Relaxed structures from a DFT study of an O vacancy in amorphous In-Ga-Zn oxide (In:Ga:Zn = 3:2:1)

They can include metastable forms and reference structures, such as a clean host or a free molecule. Learned potentials proposed many of the starting structures, and made any amorphous part.

A periodic cell (Ga24In36O101Zn12, charge +2), relaxed in r2SCAN:
173
Lattice="12.9798 0 0 0 12.9798 0 0 0 12.9798" pbc="T T T"
O 6.255 7.169 0.009
O 6.46 9.839 0.015
O 3.905 11.553 0.028
O 4.744 5.005 0.092
O 1.97 6.694 0.143
In 1.963 10.795 0.081
Ga 10.118 1.138 0.447
In 8.234 3.504 0.404
In 8.332 7.213 0.499
O 0.703 9.198 0.593
O 11.667 0.206 0.71
In 11.111 5.09 0.785
O 4.002 9.002 0.774
O 8.34 1.21 0.946
In 4.657 3.084 0.89
O 10.322 2.957 0.996
Zn 4.364 0.193 1.064
Ga 1.109 3.777 1.106
O 9.102 5.417 1.326
O 12.139 6.911 1.271
In 9.673 10.509 1.328
Ga 5.74 5.873 1.395
Ga 5.244 10.265 1.41
In 0.62 0.508 1.49
Zn 2.856 7.672 1.573
O 2.721 1.041 1.705
O 6.702 4.12 1.754
O 9.356 8.49 1.883
O 1.104 11.495 1.864
O 0.279 2.455 2.089
O 5.471 11.952 2.134
O 5.578 1.568 2.157
In 7.242 0.193 2.393
O 1.617 4.94 2.492
O 4.281 6.46 2.549
O 6.987 6.714 2.569
In 0.039 9.436 2.576
O 11.267 10.596 2.625
O 8.447 11.482 2.694
O 4.107 3.602 2.861
O 11.553 4.768 2.923
In 11.422 2.711 3.032
O 5.909 9.567 3.048
In 0.089 6.258 3.107
O 1.58 7.84 3.058
O 3.11 10.348 3.191
In 8.205 5.135 3.283
Ga 3.23 5.112 3.352
In 3.374 1.729 3.527
Zn 6.203 2.835 3.544
Ga 10.066 8.048 3.578
Ga 1.722 11.706 3.639
O 10.514 0.88 3.695
O 0.224 0.086 3.788
In 5.65 7.661 3.815
O 11.911 7.99 3.883
In 4.628 11.37 4.103
O 7.554 1.306 4.216
In 7.623 10.255 4.202
In 11.418 11.907 4.193
O 9.411 3.599 4.307
O 9.485 6.444 4.363
O 0.68 10.374 4.437
O 3.04 12.79 4.455
Ga 9.254 1.74 4.704
O 6.712 4.329 4.75
In 2.425 9.011 4.653
O 9.266 9.176 4.823
Zn 10.918 5.107 4.873
O 6.426 11.818 4.894
O 4.911 1.871 4.989
O 1.947 2.401 5.007
Ga 0.43 1.33 5.142
O 3.169 4.962 5.194
O 12.879 5.622 5.241
O 4.12 7.78 5.175
O 12.172 2.693 5.285
O 6.655 8.596 5.487
Zn 12.623 7.556 5.76
O 3.975 10.305 5.924
In 6.412 0.603 6.017
In 4.915 3.673 6.091
In 1.147 4.106 6.074
Zn 8.436 7.814 6.088
O 11.091 11.498 6.189
Zn 2.939 1.036 6.339
In 8.275 4.076 6.312
O 1.489 8.04 6.266
O 9.39 1.918 6.532
O 1.027 0.337 6.577
Ga 5.222 8.978 6.596
In 3.313 6.572 6.68
O 10.373 4.682 6.848
O 7.819 6.114 6.802
O 6.71 2.561 6.92
O 11.104 7.708 6.953
O 7.798 12.428 7.198
O 4.484 0.091 7.254
O 3.54 2.7 7.417
In 11.222 2.773 7.41
O 4.964 5.264 7.476
Ga 4.271 11.287 7.491
Zn 1.393 9.356 7.641
In 10.629 9.724 7.618
In 12.533 12.268 7.593
O 1.954 5.354 7.655
O 8.522 9.134 7.707
Ga 9.401 0.204 7.84
O 5.863 10.371 7.813
O 0.314 2.965 7.853
Ga 10.804 6.168 7.945
O 4.253 8.035 7.882
Ga 6.602 5.804 8.137
O 11.177 0.788 8.166
O 12.721 10.248 8.182
Ga 7.699 10.823 8.224
O 2.777 10.669 8.427
Ga 7.078 2.462 8.735
O 9.665 11.44 8.679
O 7.601 4.256 8.789
Zn 4.168 1.238 8.892
In 3.078 4.081 8.956
O 8.493 1.296 9.085
O 12.147 5.672 9.077
Zn 0.933 6.365 9.105
Ga 0.813 1.806 9.193
O 9.604 6.536 9.338
O 1.479 8.195 9.281
O 0.734 12.892 9.352
O 6.696 6.89 9.605
O 5.726 1.878 9.728
O 10.446 3.357 9.71
In 8.317 8.246 9.7
In 3.485 8.668 9.732
O 2.554 2.135 9.802
O 10.695 8.967 9.768
Ga 2.109 11.754 9.817
O 7.719 10.228 10.092
In 12.846 9.503 10.292
O 3.62 12.697 10.298
Ga 9.53 1.91 10.449
In 8.978 4.787 10.382
O 1.487 4.917 10.36
O 4.318 4.606 10.47
Zn 10.085 10.842 10.582
O 12.883 2.154 10.758
In 12.382 4.245 10.76
Ga 10.728 7.264 10.886
O 4.764 9.849 10.862
O 1.754 10.379 10.986
O 11.915 11.2 11.062
In 5.839 5.793 11.237
O 4.161 7.287 11.222
Ga 4.714 11.631 11.347
Zn 6.449 1.339 11.439
O 12.478 7.703 11.354
In 12.336 0.172 11.508
O 8.076 2.566 11.463
O 10.308 0.779 11.576
O 10.706 5.451 11.62
O 6.39 12.358 11.557
O 9.132 7.891 11.695
In 2.685 1.55 11.81
Ga 7.45 10.879 11.818
In 2.886 5.35 11.886
O 7.703 5.154 11.964
Ga 5.086 8.567 12.289
O 1.317 0.071 12.393
O 9.179 11.025 12.396
O 4.698 1.523 12.47
O 12.882 4.417 12.873
O 2.551 3.368 12.97
Ga 0.33 7.478 12.971

A periodic cell (Ga24In36O101Zn12, charge +2), relaxed in HSE06:
173
Lattice="12.9798 0 0 0 12.9798 0 0 0 12.9798" pbc="T T T"
O 2.531 3.37 0.004
O 6.283 7.13 0.021
O 6.453 9.819 0.021
O 3.866 11.527 0.04
O 4.754 4.975 0.096
O 1.981 6.715 0.103
In 1.899 10.865 0.055
Ga 10.104 1.143 0.446
In 8.23 3.51 0.404
In 8.341 7.228 0.493
O 0.719 9.229 0.603
O 11.677 0.259 0.71
In 11.113 5.142 0.765
O 4.058 8.95 0.812
O 10.308 2.982 0.924
In 4.642 3.066 0.908
O 8.374 1.199 1.04
Zn 4.327 0.169 1.082
Ga 1.081 3.781 1.118
O 12.168 6.94 1.244
O 9.097 5.438 1.294
Ga 5.753 5.847 1.407
Ga 5.246 10.245 1.429
In 9.646 10.503 1.357
In 0.613 0.533 1.521
Zn 2.859 7.655 1.569
O 2.71 1.052 1.743
O 6.717 4.109 1.758
O 9.363 8.484 1.873
O 1.105 11.525 1.86
O 0.244 2.468 2.104
O 5.459 11.938 2.141
O 5.573 1.557 2.163
In 7.226 0.177 2.404
O 1.638 4.956 2.471
O 4.288 6.439 2.553
O 6.977 6.683 2.608
In 0.031 9.449 2.57
O 11.264 10.62 2.615
O 8.408 11.456 2.703
O 4.123 3.595 2.871
O 11.611 4.799 2.861
In 11.347 2.744 2.959
O 1.579 7.853 3.045
In 0.11 6.278 3.077
O 5.913 9.562 3.068
O 3.121 10.353 3.205
In 8.232 5.118 3.272
Ga 3.238 5.098 3.353
In 3.398 1.728 3.545
Zn 6.223 2.818 3.557
Ga 10.063 8.028 3.571
Ga 1.733 11.705 3.63
O 0.23 0.076 3.782
O 10.542 0.867 3.759
In 5.641 7.659 3.81
O 11.909 7.998 3.859
O 9.526 3.539 4.044
In 4.627 11.369 4.117
O 7.549 1.263 4.231
In 7.604 10.247 4.216
In 11.422 11.911 4.197
O 9.515 6.414 4.332
O 0.694 10.367 4.41
O 3.05 12.789 4.452
In 2.422 9.006 4.641
Ga 9.237 1.781 4.656
O 6.848 4.265 4.775
Zn 10.954 5.1 4.82
O 9.228 9.143 4.797
O 6.412 11.799 4.937
O 4.925 1.884 4.994
O 1.963 2.41 5.004
Ga 0.438 1.354 5.089
O 12.205 2.729 5.247
O 3.18 4.951 5.195
O 12.912 5.631 5.211
O 4.109 7.776 5.163
O 6.636 8.583 5.493
Zn 12.637 7.564 5.733
O 3.974 10.3 5.926
In 6.422 0.596 6.033
In 4.915 3.634 6.137
In 1.166 4.121 6.059
Zn 8.418 7.827 6.099
O 11.145 11.398 6.175
Zn 2.914 1.026 6.347
O 1.503 8.053 6.26
In 8.284 4.081 6.397
O 1.002 0.35 6.529
O 9.326 2.153 6.461
Ga 5.208 8.977 6.587
In 3.327 6.56 6.667
O 10.417 4.71 6.82
O 7.839 6.121 6.821
O 6.652 2.515 6.966
O 11.154 7.728 6.973
In 11.251 2.759 7.236
O 7.818 12.43 7.237
O 4.471 0.086 7.254
O 3.519 2.698 7.444
O 4.995 5.269 7.431
Ga 4.269 11.285 7.487
In 12.545 12.254 7.54
In 10.654 9.717 7.649
O 1.972 5.352 7.653
O 8.543 9.145 7.719
Zn 1.409 9.338 7.666
O 0.297 2.96 7.828
O 5.859 10.368 7.806
Ga 10.845 6.175 7.934
O 4.27 8.013 7.873
Ga 9.393 0.148 7.96
O 11.137 0.784 7.97
Ga 6.607 5.806 8.134
O 12.74 10.257 8.209
Ga 7.684 10.801 8.234
O 2.785 10.672 8.422
O 9.677 11.422 8.736
Ga 7.069 2.457 8.759
O 7.624 4.247 8.759
Zn 4.164 1.236 8.9
In 3.034 4.067 8.978
O 8.521 1.337 9.102
O 12.158 5.668 9.09
Zn 0.943 6.363 9.127
Ga 0.786 1.81 9.179
O 9.633 6.576 9.313
O 1.524 8.19 9.305
O 0.728 12.902 9.287
O 6.72 6.86 9.616
O 5.719 1.869 9.745
In 8.313 8.243 9.698
In 3.528 8.618 9.728
O 2.522 2.128 9.813
O 10.705 8.998 9.789
Ga 2.098 11.771 9.782
O 10.403 3.393 9.868
O 7.682 10.205 10.09
In 12.854 9.553 10.299
O 3.606 12.688 10.301
O 1.481 4.904 10.376
In 9 4.868 10.364
Ga 9.466 1.951 10.537
O 4.299 4.62 10.456
Zn 10.102 10.843 10.64
O 12.841 2.147 10.728
In 12.353 4.246 10.771
Ga 10.744 7.315 10.889
O 4.732 9.824 10.883
O 1.717 10.44 10.983
O 11.927 11.24 11.089
In 5.839 5.765 11.245
O 4.205 7.267 11.228
O 12.491 7.769 11.35
Ga 4.669 11.602 11.36
In 12.314 0.207 11.542
Zn 6.387 1.297 11.463
O 10.274 0.763 11.584
O 7.99 2.476 11.555
O 10.728 5.533 11.624
O 6.349 12.317 11.569
O 9.115 7.887 11.678
In 2.662 1.571 11.814
Ga 7.428 10.855 11.816
O 7.7 5.101 11.915
In 2.887 5.329 11.898
Ga 5.098 8.541 12.309
O 1.298 0.118 12.41
O 9.149 10.991 12.421
O 4.647 1.51 12.496
O 12.86 4.399 12.87
Ga 0.352 7.522 12.955

A periodic cell (Ga24In36O101Zn12, charge +2), relaxed in r2SCAN:
173
Lattice="12.9798 0 0 0 12.9798 0 0 0 12.9798" pbc="T T T"
O 2.357 3.262 0.012
O 1.879 6.74 0.075
O 4.465 4.928 0.245
O 3.652 11.153 0.165
Ga 10.048 1.109 0.495
In 8.183 7.551 0.548
In 8.079 3.273 0.561
O 0.455 9.251 0.553
In 10.994 5.07 0.722
O 8.199 1.113 0.753
In 4.556 2.904 0.766
O 4.355 8.497 0.86
O 8.955 5.434 1.044
O 11.211 12.798 1.047
Zn 4.061 12.915 1.121
O 10.21 2.837 1.242
Ga 0.984 3.701 1.173
O 12.092 6.824 1.193
In 9.934 10.864 1.287
Ga 5.707 5.75 1.425
In 0.27 0.408 1.552
Zn 2.887 7.445 1.586
Ga 4.654 10.11 1.68
O 9.411 8.698 1.792
O 0.825 11.422 1.879
O 6.721 4.131 1.977
O 0.165 2.354 2.136
O 5.396 11.812 2.081
O 2.462 0.439 2.155
O 5.441 1.472 2.172
In 7.098 0.151 2.299
O 1.567 4.898 2.49
O 6.943 6.828 2.487
O 4.305 6.286 2.592
In 0.07 9.473 2.626
O 8.46 11.597 2.59
O 3.97 3.438 2.767
O 11.5 4.808 2.884
O 11.181 10.445 2.876
In 0.078 6.295 3.034
O 1.556 7.884 2.951
O 3.227 10.391 2.961
In 11.349 2.758 3.145
In 8.208 5.214 3.161
O 5.845 9.531 3.219
Ga 3.219 4.988 3.355
Zn 6.166 2.847 3.53
Ga 10.092 8.213 3.47
Ga 1.852 11.859 3.469
In 3.445 1.61 3.579
O 10.534 0.856 3.791
O 0.238 0.075 3.938
O 11.905 7.99 3.851
In 5.628 7.593 3.961
In 7.652 10.31 4.004
O 7.5 1.311 4.178
O 9.376 3.555 4.231
O 9.454 6.523 4.249
In 4.702 11.327 4.218
In 11.434 11.942 4.225
O 0.9 10.461 4.377
In 2.458 9.055 4.628
O 3.126 12.74 4.646
Ga 9.198 1.671 4.689
O 6.694 4.364 4.76
Zn 10.925 5.229 4.784
O 9.148 9.172 4.756
O 3.822 7.532 4.86
O 6.542 11.825 4.941
O 4.996 1.913 5.069
O 2.015 2.345 5.051
Ga 0.487 1.343 5.238
O 3.18 4.849 5.199
O 12.899 5.661 5.17
O 12.239 2.721 5.302
Zn 12.58 7.578 5.741
O 6.59 8.114 5.785
O 3.923 10.219 5.784
Zn 8.519 7.642 5.941
In 1.195 4.165 5.975
In 6.406 0.636 6.081
In 4.989 3.768 6.136
In 8.331 3.99 6.157
O 1.406 8.057 6.231
O 11.112 11.426 6.179
Zn 3.098 1.066 6.367
O 9.418 1.922 6.521
In 3.352 6.646 6.62
O 10.47 4.666 6.679
O 10.843 7.714 6.704
O 0.963 0.57 6.898
O 8.057 5.885 6.955
O 6.8 2.821 7.176
Ga 4.288 11.098 7.329
O 4.551 12.949 7.258
O 3.695 2.696 7.426
In 11.339 2.846 7.38
O 5.02 5.412 7.447
Ga 5.888 8.611 7.416
O 7.728 12.704 7.438
In 10.582 9.731 7.497
O 2.006 5.411 7.616
Zn 1.476 9.34 7.614
O 8.515 9.339 7.635
In 12.454 12.195 7.598
Ga 10.619 6.173 7.738
O 0.46 3.144 7.84
O 4.121 8.18 7.849
O 5.941 10.411 7.899
Ga 9.381 0.462 7.989
O 12.666 10.163 8.133
O 11.257 0.864 8.198
Ga 6.659 5.857 8.153
O 2.711 10.729 8.245
Ga 7.766 11.001 8.268
O 9.699 11.628 8.674
Ga 0.87 1.599 8.801
O 6.614 7.563 8.845
Zn 4.291 1.033 8.94
In 2.862 3.933 8.892
O 12.04 6.218 8.937
Ga 7.053 2.674 9.006
Zn 0.946 6.408 8.965
O 8.652 1.731 9.243
O 9.497 6.497 9.172
O 1.532 8.211 9.278
O 0.665 12.733 9.381
O 10.893 3.485 9.468
O 2.573 1.845 9.573
O 7.059 4.606 9.616
In 8.418 8.351 9.632
O 10.61 8.926 9.698
Ga 2.171 11.684 9.703
O 5.832 1.666 9.827
In 3.52 8.389 9.827
O 7.839 10.347 10.116
In 12.823 9.576 10.216
O 1.37 4.956 10.301
O 3.691 12.465 10.327
Ga 11.094 7.123 10.362
Ga 9.848 2.363 10.477
O 0.203 2.073 10.607
O 3.973 4.161 10.586
Zn 9.964 10.924 10.553
In 12.467 4.144 10.756
In 8.921 5.343 10.822
O 1.673 10.419 10.938
O 4.751 9.574 10.989
O 4.294 6.929 11.149
O 11.8 11.192 11.076
In 12.321 0.173 11.167
O 12.546 7.817 11.266
In 5.7 4.894 11.383
O 10.945 5.563 11.479
O 8.799 7.338 11.492
Ga 4.554 11.335 11.504
O 10.504 1.112 11.633
In 2.276 1.63 11.648
O 8.898 3.478 11.603
Zn 5.965 1.137 11.668
In 2.757 5.311 11.907
Ga 7.407 10.707 11.913
O 6.189 12.108 11.907
Ga 5.298 8.153 12.258
O 6.282 3.023 12.385
O 9.147 11.043 12.391
O 1.019 0.084 12.498
O 4.133 1.17 12.565
O 6.431 6.492 12.754
O 6.836 9.179 12.786
O 12.711 4.171 12.902
Ga 0.231 7.537 12.934
In 1.565 10.905 12.963

A periodic cell (Ga24In36O101Zn12, charge +2), relaxed in HSE06:
173
Lattice="12.9798 0 0 0 12.9798 0 0 0 12.9798" pbc="T T T"
O 2.337 3.268 -0.001
O 1.886 6.741 0.052
O 4.463 4.913 0.249
O 3.639 11.161 0.168
Ga 10.045 1.117 0.493
In 8.179 7.541 0.534
In 8.081 3.278 0.552
O 0.47 9.252 0.568
In 10.992 5.078 0.727
O 8.197 1.123 0.753
In 4.566 2.902 0.771
O 4.347 8.512 0.87
O 11.2 12.807 1.048
O 8.963 5.439 1.052
Zn 4.048 12.917 1.13
O 10.194 2.837 1.248
Ga 0.969 3.693 1.171
O 12.117 6.804 1.179
In 9.92 10.866 1.294
Ga 5.704 5.738 1.442
In 0.258 0.4 1.559
Zn 2.88 7.438 1.584
Ga 4.64 10.119 1.693
O 9.416 8.683 1.767
O 0.827 11.43 1.876
O 6.735 4.124 1.976
O 0.148 2.341 2.124
O 5.39 11.813 2.088
O 2.457 0.445 2.172
O 5.446 1.473 2.171
In 7.092 0.154 2.283
O 1.563 4.894 2.479
O 6.929 6.809 2.518
O 4.293 6.273 2.593
In 0.065 9.476 2.628
O 8.431 11.59 2.57
O 3.957 3.42 2.76
O 11.513 4.795 2.878
O 11.188 10.472 2.864
In 0.081 6.292 3.026
O 1.547 7.884 2.953
O 3.225 10.397 2.972
In 11.343 2.751 3.138
In 8.202 5.207 3.163
O 5.835 9.53 3.225
Ga 3.213 4.971 3.349
Zn 6.178 2.83 3.536
Ga 10.075 8.19 3.45
Ga 1.851 11.862 3.469
In 3.441 1.609 3.59
O 10.54 0.853 3.811
O 11.892 7.986 3.824
O 0.237 0.071 3.951
In 5.617 7.599 3.962
In 7.635 10.317 3.985
O 7.505 1.284 4.178
O 9.375 3.551 4.228
O 9.457 6.505 4.234
In 4.69 11.32 4.226
In 11.444 11.941 4.235
O 0.904 10.454 4.359
In 2.449 9.052 4.636
O 3.131 12.741 4.641
Ga 9.197 1.673 4.689
O 9.11 9.155 4.709
O 6.707 4.337 4.764
Zn 10.934 5.212 4.777
O 3.819 7.538 4.862
O 6.525 11.805 4.944
O 4.999 1.906 5.081
O 2.014 2.345 5.058
Ga 0.486 1.346 5.245
O 3.185 4.841 5.192
O 12.915 5.657 5.157
O 12.236 2.716 5.299
Zn 12.584 7.58 5.719
O 6.581 8.091 5.784
O 3.907 10.227 5.788
Zn 8.512 7.636 5.921
In 1.21 4.171 5.978
In 6.4 0.613 6.069
In 5.003 3.756 6.148
In 8.336 3.984 6.156
O 1.403 8.074 6.236
O 11.149 11.396 6.179
Zn 3.103 1.069 6.369
O 9.405 1.942 6.517
In 3.377 6.636 6.614
O 10.486 4.666 6.683
O 10.851 7.726 6.697
O 0.953 0.567 6.899
O 8.076 5.87 6.953
O 6.806 2.847 7.192
Ga 4.288 11.092 7.335
O 4.549 12.943 7.261
O 3.7 2.702 7.437
In 11.347 2.849 7.374
O 5.048 5.419 7.414
Ga 5.9 8.608 7.411
O 7.723 12.712 7.427
In 10.598 9.726 7.513
O 2.036 5.406 7.617
O 8.538 9.352 7.637
In 12.45 12.203 7.604
Ga 10.627 6.182 7.725
Zn 1.477 9.327 7.65
O 0.466 3.135 7.824
O 4.14 8.162 7.85
O 5.95 10.407 7.887
Ga 9.365 0.481 7.99
Ga 6.676 5.854 8.146
O 11.243 0.868 8.16
O 12.665 10.178 8.163
O 2.718 10.731 8.259
Ga 7.778 11.004 8.262
O 9.679 11.65 8.673
Ga 0.876 1.605 8.806
O 6.643 7.562 8.824
Zn 4.296 1.031 8.947
In 2.865 3.928 8.899
O 12.058 6.249 8.908
Ga 7.051 2.692 9.014
Zn 0.967 6.404 8.97
O 8.654 1.752 9.248
O 9.518 6.5 9.169
O 1.568 8.203 9.307
O 0.665 12.746 9.377
O 10.921 3.475 9.477
O 2.574 1.855 9.59
O 7.058 4.619 9.628
In 8.431 8.348 9.626
O 10.611 8.923 9.696
Ga 2.162 11.685 9.704
O 5.839 1.669 9.826
In 3.555 8.354 9.821
O 7.847 10.338 10.114
In 12.801 9.606 10.236
O 1.365 4.943 10.309
Ga 11.128 7.122 10.335
O 3.677 12.463 10.338
Ga 9.851 2.376 10.48
O 0.207 2.068 10.608
O 3.981 4.206 10.57
Zn 9.94 10.948 10.556
In 12.474 4.131 10.777
In 8.943 5.352 10.81
O 4.721 9.571 11.001
O 1.626 10.459 10.953
O 11.775 11.225 11.058
In 12.325 0.185 11.174
O 4.323 6.928 11.159
O 12.541 7.85 11.271
In 5.7 4.907 11.399
O 10.961 5.579 11.465
O 8.75 7.319 11.479
Ga 4.54 11.33 11.507
O 10.514 1.131 11.636
O 8.908 3.501 11.601
Zn 5.951 1.139 11.664
In 2.267 1.629 11.659
In 2.758 5.297 11.911
Ga 7.4 10.695 11.908
O 6.179 12.092 11.896
Ga 5.29 8.157 12.276
O 6.285 3.036 12.386
O 9.131 11.038 12.405
O 1.008 0.099 12.508
O 4.124 1.186 12.576
O 6.419 6.485 12.788
O 6.835 9.166 12.775
O 12.683 4.15 12.909
Ga 0.242 7.546 12.929
In 1.563 10.91 12.973

A periodic cell (Ga24In36O101Zn12, charge +2), relaxed in r2SCAN:
173
Lattice="12.9798 0 0 0 12.9798 0 0 0 12.9798" pbc="T T T"
O 2.412 3.304 0.002
O 3.67 11.19 0.149
O 4.541 4.989 0.239
O 1.84 6.601 0.173
In 8.094 3.274 0.53
In 8.237 7.601 0.544
Ga 10.057 1.075 0.569
O 0.573 9.168 0.616
In 4.603 2.957 0.714
In 10.979 5.017 0.674
O 8.209 1.107 0.798
O 4.328 8.534 0.864
O 8.972 5.451 1.037
Ga 0.995 3.74 1.105
Zn 4.073 12.974 1.092
O 12.057 6.795 1.202
O 11.185 12.771 1.197
O 10.222 2.837 1.252
In 9.895 10.834 1.343
Ga 5.755 5.762 1.411
In 0.263 0.386 1.547
Zn 2.871 7.472 1.551
Ga 4.688 10.153 1.651
O 9.373 8.713 1.922
O 0.844 11.395 1.879
O 0.169 2.363 2.049
O 6.781 4.15 2.001
O 5.456 1.512 2.144
O 5.383 11.875 2.073
O 2.459 0.426 2.16
In 7.117 0.161 2.359
O 7.006 6.827 2.429
O 1.523 4.862 2.517
O 4.318 6.326 2.634
O 3.984 3.469 2.741
In 0.086 9.464 2.667
O 8.476 11.587 2.701
O 11.408 4.807 2.92
O 11.203 10.437 2.914
In 0.029 6.252 3.043
O 1.607 7.815 3.021
O 3.262 10.384 2.989
In 11.395 2.756 3.13
In 8.325 5.253 3.097
O 5.856 9.578 3.126
Ga 3.195 4.992 3.32
In 3.439 1.632 3.543
Zn 6.162 2.893 3.519
Ga 1.829 11.857 3.484
Ga 10.109 8.237 3.591
O 10.463 0.939 3.775
In 5.677 7.612 3.791
O 0.187 0.055 3.921
O 11.943 7.977 3.881
In 7.651 10.246 4.103
O 7.5 1.378 4.191
In 4.707 11.407 4.173
In 11.29 12.009 4.208
O 9.437 6.551 4.337
O 9.296 3.657 4.382
O 0.977 10.418 4.41
In 2.529 9.014 4.575
O 3.103 12.731 4.656
Ga 9.181 1.769 4.759
O 6.54 4.447 4.796
Zn 10.879 5.209 4.876
O 9.27 9.243 4.908
O 6.536 11.862 4.902
O 4.963 1.885 5.036
O 1.975 2.375 4.988
Ga 0.46 1.344 5.204
O 3.153 4.931 5.174
O 12.856 5.629 5.204
O 4.147 7.762 5.157
O 12.192 2.713 5.28
O 6.694 8.511 5.468
Zn 12.682 7.559 5.74
O 4.063 10.263 5.88
In 1.154 4.132 6.016
In 6.457 0.655 6.07
In 4.941 3.729 6.106
Zn 8.423 7.813 6.134
In 8.18 4.25 6.176
O 1.544 8.022 6.205
O 11.1 11.482 6.193
Zn 3.052 1.071 6.332
O 9.501 1.741 6.572
In 3.313 6.574 6.648
Ga 5.289 8.934 6.578
O 0.996 0.573 6.84
O 10.311 4.714 6.811
O 11.09 7.734 6.855
O 7.746 6.115 7.017
O 6.859 2.704 7.06
O 4.55 0.064 7.27
O 3.607 2.698 7.375
In 11.229 2.792 7.392
O 7.735 12.558 7.401
Ga 4.329 11.255 7.462
O 4.893 5.235 7.613
O 1.972 5.354 7.626
Zn 1.454 9.33 7.583
In 10.595 9.716 7.575
In 12.505 12.216 7.57
O 0.321 3.102 7.807
O 8.498 9.127 7.757
O 5.905 10.333 7.802
Ga 10.825 6.212 7.865
O 4.338 7.982 7.868
Ga 9.422 0.278 7.953
O 12.74 10.197 8.113
O 11.276 0.79 8.336
Ga 6.49 5.813 8.33
O 2.799 10.63 8.31
Ga 7.709 10.853 8.261
O 9.691 11.463 8.662
Ga 0.888 1.676 8.831
Ga 7.124 2.472 8.897
In 3.069 4.031 8.901
Zn 4.233 1.087 8.965
O 12.167 5.782 9.006
Zn 0.972 6.383 9.041
O 9.587 6.584 9.228
O 1.561 8.189 9.235
O 8.654 1.46 9.268
O 7.268 4.303 9.407
O 0.756 12.772 9.351
O 10.706 3.401 9.51
O 2.585 1.968 9.615
In 8.2 8.215 9.743
O 10.722 8.975 9.721
Ga 2.176 11.646 9.723
O 5.849 1.581 9.768
O 6.624 6.821 9.847
In 3.578 8.488 9.757
O 7.765 10.265 10.113
In 12.842 9.488 10.196
In 9.208 4.838 10.261
O 1.508 4.921 10.323
O 3.695 12.469 10.286
Ga 9.825 2.079 10.524
O 0.157 2.107 10.59
In 12.48 4.242 10.649
O 4.198 4.306 10.563
Zn 10.022 10.772 10.588
Ga 10.767 7.313 10.811
O 1.688 10.369 10.941
O 4.808 9.648 10.955
In 12.367 0.135 11.097
O 11.874 11.149 11.079
O 4.127 7.092 11.23
In 5.922 5.098 11.296
O 12.514 7.732 11.303
O 10.825 5.51 11.486
Ga 4.595 11.396 11.496
Zn 5.994 1.203 11.638
O 8.949 3.303 11.6
O 9.133 7.756 11.624
O 10.551 0.949 11.718
In 2.249 1.671 11.672
In 2.88 5.379 11.883
Ga 7.423 10.727 11.909
O 6.229 12.158 11.896
O 6.318 3.1 12.339
Ga 5.281 8.219 12.256
O 9.169 11.026 12.404
O 1.028 0.081 12.488
O 4.149 1.209 12.526
O 12.724 4.204 12.83
O 6.469 6.594 12.76
O 6.815 9.238 12.827
Ga 0.246 7.474 12.965
In 1.583 10.875 12.963
